Relaxed structures: amorphous SiO2/HfO2 with an oxide layer of 75% Y and 25% Ca

Each slab has the added oxide between SiO2 below and HfO2 above. Learned potentials melted, quenched and relaxed it. DFT then relaxed only its middle, for up to 12 steps.

A slab (Ca2Hf24O107Si24Y6), relaxed in r2SCAN:
163
Lattice="10.5 0 0 0 10.5 0 0 0 29" pbc="T T F"
O 4.016 4.548 5.25
O 9.2 5.596 5.322
O 5.059 8.904 5.331
O 1.372 5.433 5.369
O 3.246 7.139 5.429
O 6.581 5.103 5.456
O 7.426 7.683 5.495
O 5.934 2.507 5.614
O 7.062 10.428 5.568
O 8.515 2.015 5.717
O 2.529 9.743 5.708
Si 2.9 5.617 5.837
O 0.161 3.307 5.89
Si 5.436 4.038 5.921
Si 7.759 6.128 5.904
O 0.315 0.647 6.02
Si 0.003 4.905 6.043
Si 3.629 8.592 6.001
Si 6.535 8.962 5.997
Si 7.073 1.446 6.147
Si 9.963 1.967 6.42
Si 1.467 10.311 6.793
O 5.168 4.098 7.536
O 2.956 5.472 7.462
O 7.894 6.068 7.515
O 0.84 8.974 7.511
O 10.377 5.223 7.642
O 3.792 8.636 7.637
O 6.391 8.9 7.636
O 7.075 1.338 7.766
O 2.117 0.875 7.866
O 9.82 1.981 8.04
O 5.305 6.587 7.996
O 4.625 1.343 8.345
Si 4.356 5.309 8.261
Si 5.158 8.145 8.378
Si 9.157 5.873 8.495
Si 10.456 8.706 8.862
O 9.37 9.939 8.892
Si 6.096 1.668 9.047
O 9.681 7.305 9.034
Si 3.119 1.293 9.053
Si 9.695 0.978 9.278
O 2.516 2.71 9.648
O 6.603 3.144 9.646
O 8.743 4.738 9.586
O 4.293 5.189 9.852
O 5.141 8.555 9.886
O 8.656 1.825 10.143
O 2.917 0.127 10.207
Si 8.103 3.39 10.233
O 0.925 8.78 10.19
O 0.424 0.821 10.351
O 6.103 0.771 10.392
Si 1.507 10.172 10.866
Si 2.348 3.164 11.232
Si 3.997 5.543 11.437
Si 5.242 8.148 11.447
O 2.521 4.776 11.535
O 3.893 7.189 11.648
O 3.569 2.258 11.818
O 8.612 3.488 11.768
O 6.568 7.356 11.773
Si 6.188 0.433 11.985
O 1.083 2.854 12.176
O 5.259 9.602 12.21
Ca 9.799 1.499 12.4
O 1.33 9.982 12.448
O 7.726 0.309 12.451
O 4.953 4.926 12.515
O 9.761 5.696 12.964
Y 0.616 7.7 13.024
O 5.601 1.559 13.057
Si 8.904 4.337 13.137
Si 4.022 1.893 13.315
Y 7.668 6.918 13.524
O 7.437 4.657 13.598
O 9.23 8.381 13.599
O 1.903 6.29 13.989
O 3.359 0.683 14.133
O 9.709 3.331 14.136
Y 1.454 4.167 14.16
O 3.62 3.157 14.292
Y 8.049 10.007 14.445
O 10.084 0.563 14.617
Y 5.487 4.508 14.591
Hf 1.568 0.076 14.799
O 6.651 8.474 14.843
O 1.261 8.613 14.989
O 1.364 2.276 15.434
O 4.337 6.106 15.488
O 7.076 6.051 15.541
Hf 2.503 7.042 15.793
O 7.781 1.017 15.96
Hf 9.69 2.151 16.007
O 3.941 8.516 15.982
Hf 5.66 7.46 16.241
O 5.237 3.13 16.305
Hf 3.384 2.108 16.414
O 1.824 5.22 16.431
O 2.181 0.23 16.694
O 8.031 3.385 16.767
Hf 6.545 1.919 17.245
O 4.801 0.855 17.259
O 10.341 3.689 17.296
Hf 7.936 5.411 17.258
O 9.046 7.027 17.743
O 1.99 7.995 17.735
O 9.833 1.168 17.753
O 6.167 5.968 17.92
Ca 0.102 9.392 17.865
Y 3.739 9.581 17.862
O 2.855 2.924 18.044
O 5.627 8.439 18.018
Hf 1.471 4.324 18.235
Hf 9.208 2.825 18.904
O 7.311 2.118 19.053
O 8.469 4.779 19.118
O 3.631 5.977 19.202
O 0.671 5.879 19.261
Hf 5.455 7.074 19.488
Hf 2.134 7.21 19.596
Hf 9.243 6.691 19.735
O 0.391 3.323 19.834
O 0.237 8.363 19.857
O 3.82 8.52 19.877
O 7.392 7.492 20.005
O 2.115 5.098 21.48
O 5.617 5.099 21.48
O 9.115 5.098 21.479
O 5.617 10.349 21.49
O 2.114 10.351 21.492
O 9.113 10.35 21.495
O 2.115 2.57 21.679
O 5.613 2.571 21.68
O 9.114 2.571 21.681
O 2.115 7.824 21.684
O 5.614 7.823 21.683
O 9.115 7.823 21.685
Hf 0.365 3.685 21.961
Hf 3.864 3.684 21.963
Hf 7.363 3.685 21.962
Hf 0.365 8.938 21.977
Hf 3.865 8.936 21.974
Hf 7.364 8.937 21.975
Hf 2.114 1.101 23.074
Hf 5.614 1.099 23.073
Hf 9.113 1.103 23.075
Hf 2.114 6.346 23.066
Hf 5.614 6.346 23.066
Hf 9.114 6.345 23.066
O 0.364 5.05 23.436
O 3.865 5.05 23.437
O 7.367 5.051 23.436
O 3.869 10.302 23.448
O 0.364 2.246 23.491
O 3.863 2.244 23.494
O 7.362 2.246 23.492
O 0.364 7.49 23.495
O 3.863 7.49 23.496
O 7.362 7.491 23.495
O 0.365 10.304 23.451
O 7.362 10.304 23.451

A slab (Ca2Hf24O107Si24Y6), relaxed in r2SCAN:
163
Lattice="10.5 0 0 0 10.5 0 0 0 29" pbc="T T F"
O 6.726 3.791 5.126
O 4.233 2.712 5.196
O 1.91 1.123 5.585
O 9.252 4.657 5.622
Si 5.255 3.833 5.811
O 4.84 5.424 5.79
O 0.233 6.815 5.939
O 0.331 9.541 5.961
Si 3.357 1.663 6.112
Si 7.985 3.82 6.154
O 4.16 0.255 6.34
O 8.543 8.26 6.414
O 8.288 2.269 6.472
Si 10.364 5.351 6.577
Si 10.164 8.204 6.574
Si 1.011 0.326 6.687
O 1.026 4.237 6.72
O 6.202 9.382 6.814
O 4.175 7.852 6.946
Si 4.406 6.244 7.155
Si 4.647 9.438 7.193
O 10.489 1.35 7.392
O 2.946 2.609 7.393
O 5.408 3.419 7.407
O 7.623 4.59 7.544
O 3.037 5.492 7.546
Si 7.622 9.087 7.467
Si 8.918 1.454 7.71
Si 2.288 4.052 7.721
O 8.337 10.475 7.804
O 1.908 10.267 7.911
O 9.9 5.67 8.109
O 10.433 8.205 8.188
Si 6.268 4.406 8.397
O 5.475 5.844 8.364
O 4.267 9.809 8.734
O 7.386 8.302 8.852
O 8.599 2.178 9.108
Si 10.288 6.881 9.115
O 2.242 3.928 9.327
Si 2.696 9.923 9.29
O 6.415 3.669 9.797
O 1.042 6.242 9.841
Y 4.439 1.925 9.966
O 2.212 8.565 9.991
O 6.4 1.183 10.249
O 9.128 7.033 10.225
O 2.697 0.643 10.316
Si 7.447 2.385 10.329
Si 2.155 5.211 10.387
Si 8.055 8.251 10.364
O 3.448 6.191 10.451
O 8.9 9.487 10.955
Si 2.959 7.627 11.145
Ca 10.383 3.064 11.414
O 6.87 7.901 11.398
O 4.269 8.594 11.408
O 8.144 2.883 11.665
O 1.679 4.427 11.658
O 10.345 0.962 11.876
O 4.152 2.519 11.857
Si 5.537 8.088 12.266
Si 9.461 10.209 12.348
O 2.065 7.28 12.394
Ca 1.921 0.304 12.615
O 5.052 6.74 12.928
O 8.086 10.48 13.22
O 6.695 4.785 13.287
O 10.473 9.422 13.331
Si 3.849 2.934 13.376
O 10.122 4.091 13.364
O 3.857 4.606 13.46
O 5.765 9.15 13.502
Y 1.405 5.476 13.581
Si 5.292 5.383 13.773
O 2.479 2.236 13.875
Hf 8.257 3.74 13.933
Si 7.208 9.648 14.281
O 5.071 2.6 14.362
O 2.666 9.571 14.353
O 7.902 8.383 14.951
O 0.465 6.769 15.145
O 7.684 2.374 15.18
O 5.39 5.742 15.336
Y 0.672 8.93 15.324
Hf 4.325 9.635 15.314
O 6.377 0.02 15.359
O 1.885 4.587 15.547
O 8.702 4.938 15.528
Hf 5.921 1.933 16.005
Y 7.439 6.586 16.117
O 4.106 0.835 16.225
Y 2.244 2.303 16.192
O 4.007 8.049 16.425
Hf 0.104 5.219 16.514
O 1.248 0.325 16.571
Y 3.586 5.636 16.769
O 3.995 3.49 17.066
O 0.516 3.352 17.47
O 9.284 6.585 17.582
O 1.432 6.12 17.688
O 10.376 8.996 17.7
O 6.105 6.568 17.818
O 6.189 2.597 17.9
O 5.916 9.671 17.99
Hf 4.476 8.308 18.433
Hf 1.293 10.376 18.503
O 2.565 1.674 18.582
Si 9.717 7.803 18.598
O 3.654 6.509 18.863
O 2.834 9.264 18.862
Hf 4.25 2.822 18.962
O 8.028 4.488 19.328
O 8.275 8.174 19.301
O 8.113 0.937 19.426
Hf 1.039 2.93 19.383
O 2.749 4.11 19.52
Hf 7.221 2.665 19.613
Hf 1.843 6.032 19.614
Hf 6.777 5.967 19.553
Hf 7.051 9.782 19.556
O 0.29 7.575 19.816
O 0.328 1.081 19.863
O 5.497 4.376 19.948
O 5.428 1.354 20.002
O 0.288 4.654 20.044
O 5.682 8.037 20.072
O 1.476 2.784 21.648
O 6.726 2.786 21.648
O 1.474 6.274 21.649
O 6.725 6.276 21.649
O 1.472 9.775 21.646
O 6.722 9.78 21.644
O 4.199 2.776 21.848
O 9.447 2.778 21.842
O 4.196 6.274 21.849
O 9.446 6.277 21.846
O 4.194 9.772 21.842
O 9.445 9.778 21.836
Hf 0.06 1.028 22.128
Hf 5.308 1.024 22.13
Hf 0.063 4.527 22.132
Hf 5.313 4.526 22.136
Hf 0.059 8.027 22.129
Hf 5.308 8.024 22.132
Hf 2.724 2.774 23.235
Hf 7.974 2.776 23.232
Hf 2.723 6.271 23.237
Hf 7.974 6.277 23.235
Hf 2.721 9.77 23.233
Hf 7.973 9.776 23.228
O 1.426 1.028 23.602
O 6.677 1.03 23.601
O 1.429 4.526 23.61
O 6.68 4.529 23.611
O 1.426 8.024 23.605
O 6.678 8.031 23.603
O 3.866 1.019 23.655
O 9.118 1.024 23.653
O 3.872 4.522 23.662
O 9.122 4.525 23.655
O 3.867 8.024 23.66
O 9.119 8.03 23.654

A slab (Ca2Hf24O107Si24Y6), relaxed in r2SCAN:
163
Lattice="10.5 0 0 0 10.5 0 0 0 30" pbc="T T F"
O 2.177 1.953 5.412
O 4.917 3.121 5.674
O 10.025 1.533 5.83
O 7.594 2.522 5.926
O 1.139 9.95 5.932
O 7.888 10.375 6.059
Si 1.027 1.058 6.19
Si 3.613 2.255 6.185
O 4.228 0.771 6.359
Si 8.544 1.323 6.475
Si 6.32 3.353 6.511
O 6.665 4.953 6.519
O 7.317 7.693 6.456
O 0.892 7.412 6.671
O 9.104 5.886 6.792
O 3.289 8.769 6.81
O 0.946 4.78 7.013
Si 1.653 8.799 6.979
Si 7.544 6.204 7.099
Si 7.343 9.203 7.059
Si 0.102 6.146 7.321
Si 4.272 9.977 7.329
O 3.107 3.1 7.485
O 5.803 9.532 7.451
O 1.308 1.248 7.796
O 6.145 2.661 7.99
Si 2.081 4.221 8.02
O 8.712 1.345 8.119
O 8.376 9.32 8.339
O 3.034 5.487 8.376
O 1.35 9.315 8.521
O 3.615 0.023 8.714
O 7.179 6.339 8.678
Si 2.012 0.276 8.907
O 10.498 6.438 8.9
Si 8.544 0.18 9.243
O 1.43 3.626 9.364
O 4.756 6.99 9.468
Si 5.896 3.02 9.577
O 5.083 4.402 9.561
Si 4.015 5.578 9.647
Si 6.339 6.991 9.892
O 6.58 8.578 9.998
O 7.204 0.524 10.094
O 1.6 1.041 10.26
O 7.291 3.269 10.338
O 4.954 1.988 10.425
O 9.793 2.519 10.379
O 9.621 10.244 10.386
Si 0.933 2.556 10.482
Si 10.118 6.34 10.46
O 9.123 5.103 10.594
Si 8.725 3.597 10.972
O 9.434 7.705 10.992
Si 6.66 9.796 10.99
O 3.443 5.544 11.186
O 0.897 6.131 11.419
O 6.496 6.401 11.351
Si 9.383 9.191 11.612
O 5.26 10.13 11.689
Si 4.806 1.228 11.86
O 1.318 3.084 11.906
O 7.793 9.456 12.148
Si 2.255 5.969 12.245
O 3.385 1.143 12.549
O 8.743 3.53 12.587
O 5.929 1.897 12.832
Y 5.101 6.978 12.848
O 2.792 7.406 12.853
O 10.197 9.464 12.954
Ca 2.037 9.596 13.298
O 2.296 5.059 13.576
Y 2.232 2.626 13.732
Si 9.043 3.172 14.111
O 5.917 5.734 14.212
Si 6.284 1.794 14.418
O 7.911 2.06 14.529
O 0.008 2.519 14.473
Y 8.323 9.828 14.588
O 6.248 0.258 14.937
O 2.072 0.67 14.898
O 4.62 8.003 14.992
O 5.274 2.801 15.184
O 9.141 4.375 15.185
Y 2.542 6.653 15.3
O 7.64 7.874 15.297
O 1.625 8.57 15.393
O 2.313 3.387 15.864
Hf 5.951 6.726 15.867
Y 9.159 6.461 16.105
O 9.709 9.991 16.094
Hf 0.33 3.451 16.335
O 0.784 5.599 16.298
Hf 1.131 10.264 16.332
O 4.181 5.566 16.358
Ca 4.732 9.943 16.357
Hf 4.149 3.352 16.714
O 7.37 5.636 16.969
O 0.464 1.692 17.317
O 4.075 1.524 17.365
O 7.506 2.417 17.718
O 5.376 7.509 17.928
O 9.726 4.381 17.965
O 2.359 7.101 18.029
O 9.756 7.248 18.033
O 5.391 4.298 18.23
O 2.147 10.205 18.202
Hf 7.506 4.224 18.369
O 2.468 4.533 18.406
Hf 0.808 5.717 18.396
Hf 4.017 5.855 18.427
O 5.805 10.247 18.434
Hf 0.621 1.005 19.241
Hf 7.359 1.01 19.174
Hf 4.066 0.871 19.272
O 9.29 1.85 19.57
O 2.329 2.004 19.603
O 5.721 2.059 19.632
Hf 5.844 8.384 19.693
O 7.74 9.431 19.727
Hf 9.234 8.057 19.801
Y 2.209 8.457 19.784
O 0.166 9.564 19.809
O 0.54 6.738 20.14
O 7.528 6.78 20.059
O 4.127 9.495 20.121
O 4.167 6.802 20.156
O 7.581 4.074 20.592
O 0.543 4.099 20.871
O 4.057 4.116 20.955
O 0.55 1.62 21.297
O 4.053 1.626 21.307
O 7.518 1.584 21.266
Hf 9.344 2.978 21.381
Hf 2.316 3.087 21.431
Hf 5.755 3.059 21.453
O 2.293 7.52 21.839
O 5.795 7.519 21.833
O 9.308 7.516 21.837
Hf 0.565 5.982 22.037
Hf 4.065 5.986 22.035
Hf 7.57 5.983 22.035
O 2.314 4.997 22.534
O 5.815 5 22.532
O 9.314 4.993 22.543
O 2.298 10.091 22.515
O 5.804 10.092 22.503
O 9.298 10.086 22.518
Hf 0.544 0.689 23.062
Hf 4.045 0.691 23.052
Hf 7.547 0.691 23.064
O 2.304 2.027 23.218
O 5.803 2.027 23.22
O 9.305 2.023 23.235
Hf 2.301 8.422 23.644
Hf 5.802 8.428 23.639
Hf 9.304 8.419 23.645
O 0.555 7.168 23.782
O 4.055 7.172 23.776
O 7.555 7.174 23.773
O 0.55 9.609 24.364
O 4.057 9.613 24.355
O 7.544 9.612 24.364

A slab (Ca2Hf24O107Si24Y6), relaxed in r2SCAN:
163
Lattice="10.5 0 0 0 10.5 0 0 0 29" pbc="T T F"
O 7.251 0.693 5.239
O 4.544 0.043 5.323
O 0.292 7.362 5.27
O 1.915 9.595 5.395
O 9.718 9.804 5.355
O 3.735 7.748 5.465
O 5.562 2.706 5.713
O 0.119 4.393 5.688
Si 0.486 8.895 5.84
Si 3.477 9.357 5.845
Si 5.759 1.071 5.877
Si 8.717 0.44 5.971
O 9.642 1.796 5.97
O 4.323 5.068 5.97
Si 0.344 5.976 6.167
Si 3.5 6.407 6.427
Si 5.507 4.121 6.585
O 1.92 6.02 6.644
Si 10.071 3.192 6.682
O 6.832 5.11 6.717
O 9.479 6.137 7.096
O 8.721 3.647 7.447
O 8.28 10.356 7.443
O 5.866 0.78 7.473
O 0.529 8.757 7.474
O 3.595 9.379 7.474
Si 8.234 5.179 7.584
O 0.654 3.058 7.898
O 4.152 6.838 7.854
O 6.113 8.684 7.859
O 5.189 3.599 8.093
Si 6.819 10.139 8.126
Si 4.563 8.34 8.278
O 0.574 0.648 8.47
Si 0.458 9.596 8.846
O 7.924 5.57 9.089
Si 0.496 2.086 9.218
Si 5.631 3.156 9.588
O 7.073 2.402 9.665
O 9.586 9.331 9.667
O 4.296 8.713 9.835
O 1.69 9.249 9.808
O 7.029 10.108 9.753
O 9.706 2.595 10.016
O 1.822 2.364 10.11
O 4.472 2.209 10.231
O 2.556 6.795 10.187
Y 1.566 4.984 10.347
O 5.837 4.55 10.398
Si 7.328 5.165 10.534
Si 2.802 8.304 10.522
Si 8.441 9.935 10.628
Si 8.184 2.416 10.924
Si 3.108 2.509 11.186
O 8.704 0.862 11.268
O 8.282 4.099 11.32
O 7.24 6.548 11.298
O 0.085 5.688 11.458
Ca 4.894 10.484 11.506
O 2.983 4.023 11.618
O 8.241 8.903 11.845
O 2.994 8.815 12.031
O 6.97 2.238 12.248
O 3.246 1.37 12.293
Si 7.386 7.662 12.423
O 5.894 8.258 12.698
Y 9.608 5.242 13.184
O 8.115 6.962 13.674
Si 6.803 2.723 13.778
O 5.11 10.476 13.761
O 9.993 3.184 13.98
Y 2.206 8.476 13.971
Si 5.574 9.004 14.134
O 7.525 4.151 14.165
O 0.866 6.78 14.226
O 10.382 0.451 14.271
O 5.299 2.913 14.376
Y 3.648 1.479 14.604
Si 0.327 1.946 14.681
O 1.823 2.435 14.812
O 4.324 8.207 14.843
O 7.627 1.793 14.878
O 6.957 8.916 14.965
O 2.389 10.226 15.339
Y 8.659 10.353 15.535
O 9.257 5.469 15.586
O 5.854 6.054 15.64
Hf 8.691 3.451 15.732
Hf 7.649 6.952 15.785
Hf 0.298 6.795 16.106
O 10.098 2.078 16.235
O 9.352 8.162 16.183
Y 5.386 3.941 16.442
O 2.06 7.973 16.441
Hf 4.604 7.308 16.716
Si 2.255 9.575 16.805
O 4.113 2.142 16.963
O 3.963 5.455 17.25
O 7.441 3.576 17.302
O 6.464 7.927 17.264
O 7.918 0.322 17.468
O 3.702 9.698 17.545
O 0.774 5.6 17.565
O 0.976 10.14 17.683
O 7.927 6.031 17.77
Ca 0.539 1.899 18.287
O 4.282 7.448 18.736
Hf 4.001 2.199 18.904
O 5.256 3.793 18.905
O 2.283 3.424 19.038
O 9.662 3.551 19.023
Hf 7.931 4.539 19.115
Hf 7.396 7.536 19.067
Hf 7.55 0.129 19.295
Hf 0.752 4.871 19.337
Hf 4.161 5.498 19.269
O 8.984 8.748 19.287
O 6.183 9.078 19.549
Hf 3.946 9.303 19.527
Hf 0.342 9.477 19.534
O 2.102 8.642 19.739
O 9.598 0.717 19.819
O 2.751 0.764 19.761
O 5.791 1.145 19.753
O 2.35 5.994 19.939
O 9.318 5.994 19.879
O 6.18 6.059 19.866
O 0.683 4.844 21.491
O 4.182 4.842 21.489
O 7.679 4.845 21.492
O 0.684 10.095 21.488
O 4.181 10.091 21.489
O 7.679 10.094 21.486
O 0.683 2.121 21.684
O 4.181 2.118 21.684
O 7.681 2.12 21.683
O 0.681 7.369 21.682
O 4.181 7.367 21.683
O 7.681 7.369 21.683
Hf 2.431 1.004 21.975
Hf 5.931 1.004 21.974
Hf 9.431 1.007 21.971
Hf 2.43 6.253 21.972
Hf 5.93 6.253 21.974
Hf 9.43 6.255 21.975
Hf 0.683 3.59 23.075
Hf 4.182 3.588 23.073
Hf 7.681 3.589 23.074
Hf 0.682 8.84 23.071
Hf 4.182 8.837 23.073
Hf 7.681 8.84 23.07
O 2.432 4.88 23.445
O 5.929 4.88 23.447
O 9.431 4.883 23.447
O 2.431 10.13 23.447
O 5.932 10.13 23.445
O 9.43 10.133 23.44
O 2.431 2.439 23.501
O 5.932 2.439 23.5
O 9.431 2.441 23.499
O 2.43 7.689 23.497
O 5.931 7.689 23.499
O 9.431 7.692 23.498

A slab (Ca2Hf24O107Si24Y6), relaxed in r2SCAN:
163
Lattice="10.5 0 0 0 10.5 0 0 0 29" pbc="T T F"
O 6.674 5.241 5.181
O 9.338 4.465 5.321
O 5.724 2.921 5.425
O 8.583 6.984 5.41
O 5.652 0.36 5.554
O 3.814 4.537 5.636
O 7.84 9.416 5.649
O 0.932 2.723 5.697
O 0.122 8.522 5.652
Si 8.158 5.497 5.81
O 5.369 8.294 5.801
O 1.144 0.239 5.895
Si 5.435 4.437 5.88
O 3.397 1.702 5.988
O 3.029 6.829 6.017
Si 9.041 8.372 6.066
Si 5.002 1.686 6.171
Si 6.322 9.556 6.215
Si 0.051 3.935 6.275
Si 1.845 1.586 6.398
O 1.177 5.092 6.497
O 2.973 9.179 6.542
Si 1.333 9.261 6.499
Si 2.759 5.348 6.599
Si 4.019 7.942 6.633
O 5.596 4.886 7.442
O 8.157 5.403 7.438
O 5.412 1.902 7.716
O 9.838 3.473 7.67
O 8.956 8.503 7.688
O 6.14 9.698 7.833
O 1.737 1.59 8.017
O 4.577 7.365 8.069
O 0.969 8.95 8.056
O 3.217 5.222 8.181
Si 8.679 4.283 8.488
Si 4.744 5.787 8.495
Si 9.995 9.21 8.701
O 9.903 0.354 8.75
O 7.448 3.324 8.946
Si 6.295 2.208 9.045
Si 0.811 1.085 9.265
Si 6.076 9.999 9.443
O 7.011 0.875 9.559
O 9.295 5.072 9.74
O 5.299 5.549 9.943
O 9.834 8.435 10.093
O 0.523 2.365 10.239
O 4.726 10.384 10.187
O 5.332 2.808 10.272
O 6.893 8.845 10.262
O 1.536 10.497 10.28
O 1.205 5.141 10.94
Si 5.266 4.288 10.959
Si 10.091 5.109 11.12
O 3.755 4.346 11.61
Si 9.747 8.081 11.653
Si 0.408 2.542 11.862
O 9.695 6.469 11.914
Si 6.854 8.756 11.896
Si 1.413 10.168 11.874
O 9.719 3.713 11.956
O 6.266 4.663 12.105
Si 2.258 4.765 12.133
Y 4.807 0.971 12.219
O 0.545 8.825 12.308
O 0.513 0.989 12.405
O 5.961 7.572 12.418
O 8.454 8.696 12.383
O 1.658 3.292 12.628
O 6.464 10.164 12.589
O 2.753 9.957 12.708
O 2.529 5.986 13.123
Y 4.765 6.073 13.241
O 6.462 2.199 13.555
Ca 7.625 4.254 13.806
Y 7.895 0.738 13.982
O 3.847 1.583 13.975
O 9.732 2.049 14.328
Y 2.608 8.47 14.646
Ca 1.765 1.701 14.712
O 5.566 4.813 14.793
O 9.757 4.653 14.968
O 4.42 7.277 15.131
Y 5.024 2.668 15.348
Si 9.597 3.128 15.545
O 7.559 6.632 15.493
O 7.133 10.343 15.699
O 1.966 10.148 15.846
O 7.964 3.059 15.886
O 2.93 3.222 15.902
O 1.294 7.261 15.884
Hf 5.837 6.27 16.235
Y 9.557 6.372 16.222
O 0.29 2.788 16.618
O 5.81 1.755 17.402
O 5.803 4.538 17.352
O 3.498 8.527 17.518
O 8.712 8.711 17.531
Hf 2.078 3.444 17.627
O 3.307 5.157 17.639
Hf 2.2 6.852 17.621
Hf 7.439 10.314 17.577
O 8.576 4.932 17.704
O 8.48 1.5 17.831
Hf 2.179 10.12 17.82
O 2.962 1.499 17.884
Hf 7.309 3.266 17.911
O 0.712 5.482 17.864
O 5.655 6.911 18.306
O 1.133 8.237 18.589
O 0.448 0.09 18.654
O 5.863 10.044 18.822
Hf 4.653 1.572 19.085
Hf 4.723 4.971 19.107
O 0.611 3.201 19.225
Hf 9.841 4.921 19.221
Hf 4.672 8.452 19.186
Hf 9.788 8.679 19.189
Hf 9.885 1.615 19.252
O 5.906 3.247 19.491
O 3.4 3.358 19.516
O 3.418 10.201 19.639
O 8.57 3.298 19.687
O 3.428 6.763 19.676
O 9.088 6.812 19.681
O 8.63 10.296 19.74
O 4.605 1.524 21.317
O 9.857 1.533 21.322
O 4.599 5.028 21.313
O 9.851 5.042 21.319
O 4.607 8.523 21.32
O 9.859 8.547 21.329
O 2.076 1.531 21.514
O 7.326 1.532 21.518
O 2.07 5.031 21.505
O 7.323 5.037 21.512
O 2.077 8.534 21.517
O 7.329 8.536 21.524
Hf 3.187 3.282 21.794
Hf 8.436 3.286 21.799
Hf 3.19 6.78 21.796
Hf 8.441 6.786 21.808
Hf 3.192 10.281 21.801
Hf 8.445 10.286 21.813
Hf 0.603 1.535 22.907
Hf 5.852 1.529 22.905
Hf 0.602 5.034 22.902
Hf 5.848 5.03 22.901
Hf 0.608 8.536 22.912
Hf 5.853 8.528 22.909
O 1.746 3.285 23.324
O 4.551 3.281 23.271
O 6.993 3.282 23.324
O 9.802 3.293 23.273
O 1.752 6.78 23.323
O 4.555 6.773 23.274
O 6.998 6.779 23.333
O 9.81 6.79 23.282
O 1.752 10.286 23.329
O 4.556 10.277 23.279
O 6.998 10.282 23.335
O 9.808 10.294 23.293

A slab (Ca2Hf24O107Si24Y6), relaxed in r2SCAN:
163
Lattice="10.5 0 0 0 10.5 0 0 0 29" pbc="T T F"
O 9.456 5.36 5.234
O 4.896 7.964 5.229
O 6.75 5.894 5.255
O 4.37 0.25 5.53
O 0.571 7.324 5.53
O 1.628 4.806 5.616
O 2.514 9.02 5.631
O 4.18 5.397 5.688
Si 5.356 6.507 5.849
O 6.089 2.103 5.997
O 3.513 2.834 5.975
Si 0.357 5.767 5.969
Si 4.083 9.208 5.954
O 0.042 10.028 5.984
Si 8.049 5.33 6.061
Si 1.043 8.726 6.191
Si 4.574 1.642 6.348
Si 3.06 4.377 6.289
O 7.927 3.803 6.569
O 8.487 1.21 6.766
Si 7.349 2.369 6.977
Si 9.803 0.37 7.188
O 8.207 6.273 7.381
O 5.62 6.753 7.431
O 4.476 9.098 7.535
O 0.142 5.611 7.59
O 1.114 8.47 7.783
O 0.369 1.413 7.893
O 2.906 4.525 7.912
O 4.504 1.344 7.953
O 9.441 9.755 8.317
Si 4.758 7.742 8.369
O 6.78 2.412 8.513
Si 9.351 6.058 8.495
O 3.315 7.041 8.535
Si 0.017 8.71 8.941
Si 5.624 1.438 9.107
Si 3.033 5.546 9.203
O 9.662 7.423 9.39
O 6.23 0.014 9.544
Si 0.74 0.974 9.524
O 8.863 5.069 9.625
O 5.38 8.101 9.796
O 2.277 1.35 9.902
O 0.707 9.819 9.941
O 1.651 5.373 10.052
O 4.795 2.08 10.323
O 4.272 5.353 10.265
O 10.272 1.852 10.42
Si 5.551 9.497 10.629
Si 3.532 1.211 10.878
Y 8.752 3.183 10.855
O 4.067 10.167 10.996
O 6.752 5.784 11.364
O 7.571 1.54 11.524
Y 8.74 6.59 11.492
Si 5.202 5.442 11.632
Si 1 5.485 11.575
O 0.522 7.034 11.767
O 10.111 4.644 11.882
O 6.364 9.113 11.936
O 5.224 3.928 12.247
O 3.272 1.958 12.322
O 2.103 5.143 12.685
O 4.628 6.494 12.801
Si 7.277 1.493 13.076
Si 4.58 2.702 13.059
Ca 2.313 7.442 13.157
O 5.666 1.553 13.374
O 7.936 2.988 13.554
O 8.319 7.128 13.555
Y 5.726 8.157 13.738
O 7.908 0.346 14.029
Ca 1.74 3.325 13.953
O 3.741 9.068 14.167
O 3.943 3.345 14.37
O 0.627 9.605 14.695
O 0.219 6.299 14.773
Si 9.068 6.55 14.838
Si 8.045 3.48 15.115
O 8.514 5.043 15.172
O 2.229 1.438 15.329
Hf 2.383 9.983 15.34
Y 9.385 0.117 15.502
Y 4.554 5.005 15.537
O 2.241 4.859 15.721
O 5.837 6.941 15.691
O 9.198 2.493 15.763
O 6.534 3.35 15.781
Si 1.338 6.166 15.947
O 2.343 7.451 15.957
O 8.98 7.698 16.012
Y 2.469 2.329 17.319
O 4.371 3.632 17.31
O 8.039 0.644 17.357
O 0.434 0.881 17.408
O 2.313 9.664 17.384
O 4.44 1.009 17.476
O 0.628 3.602 17.516
O 0.662 6.357 17.488
Hf 5.949 2.393 17.594
O 4.204 6.137 17.605
O 7.738 5.925 17.707
Hf 6.049 7.153 17.666
Hf 9.606 2.365 17.904
O 7.784 3.153 17.962
Hf 9.215 7.364 17.979
Hf 2.835 7.704 18.05
O 4.68 8.606 18.19
O 7.444 8.467 18.345
O 9.852 9.062 18.785
Hf 0.793 4.849 19.128
Hf 0.956 10.265 19.064
Hf 4.14 10.345 19.083
Hf 7.95 10.258 19.091
Hf 4.203 4.782 19.165
O 5.863 3.57 19.34
O 2.508 3.763 19.257
Hf 7.712 4.663 19.267
O 6.097 0.701 19.466
O 2.525 1.093 19.494
O 9.597 3.747 19.507
O 9.559 1.014 19.611
O 5.981 6.175 19.576
O 2.497 6.294 19.555
O 9.553 6.257 19.621
O 2.479 8.956 19.629
O 0.784 5.11 21.254
O 4.291 5.111 21.256
O 7.784 5.107 21.258
O 0.784 10.36 21.254
O 4.294 10.36 21.256
O 7.785 10.358 21.259
O 0.783 2.384 21.447
O 4.286 2.385 21.449
O 0.786 7.635 21.446
O 4.288 7.635 21.45
O 7.783 2.383 21.455
O 7.786 7.634 21.452
Hf 2.536 1.271 21.738
Hf 6.035 1.268 21.743
Hf 9.533 1.268 21.741
Hf 2.536 6.521 21.738
Hf 6.037 6.518 21.742
Hf 9.535 6.519 21.74
Hf 0.785 3.855 22.836
Hf 4.286 3.854 22.838
Hf 7.784 3.854 22.841
Hf 0.787 9.105 22.837
Hf 4.289 9.105 22.839
Hf 7.787 9.104 22.841
O 2.534 5.147 23.208
O 6.035 5.145 23.215
O 9.534 5.147 23.212
O 2.537 10.397 23.207
O 6.036 10.395 23.217
O 9.536 10.396 23.213
O 2.533 2.707 23.262
O 6.032 2.704 23.269
O 9.536 2.706 23.266
O 2.536 7.957 23.264
O 6.037 7.953 23.268
O 9.539 7.956 23.264
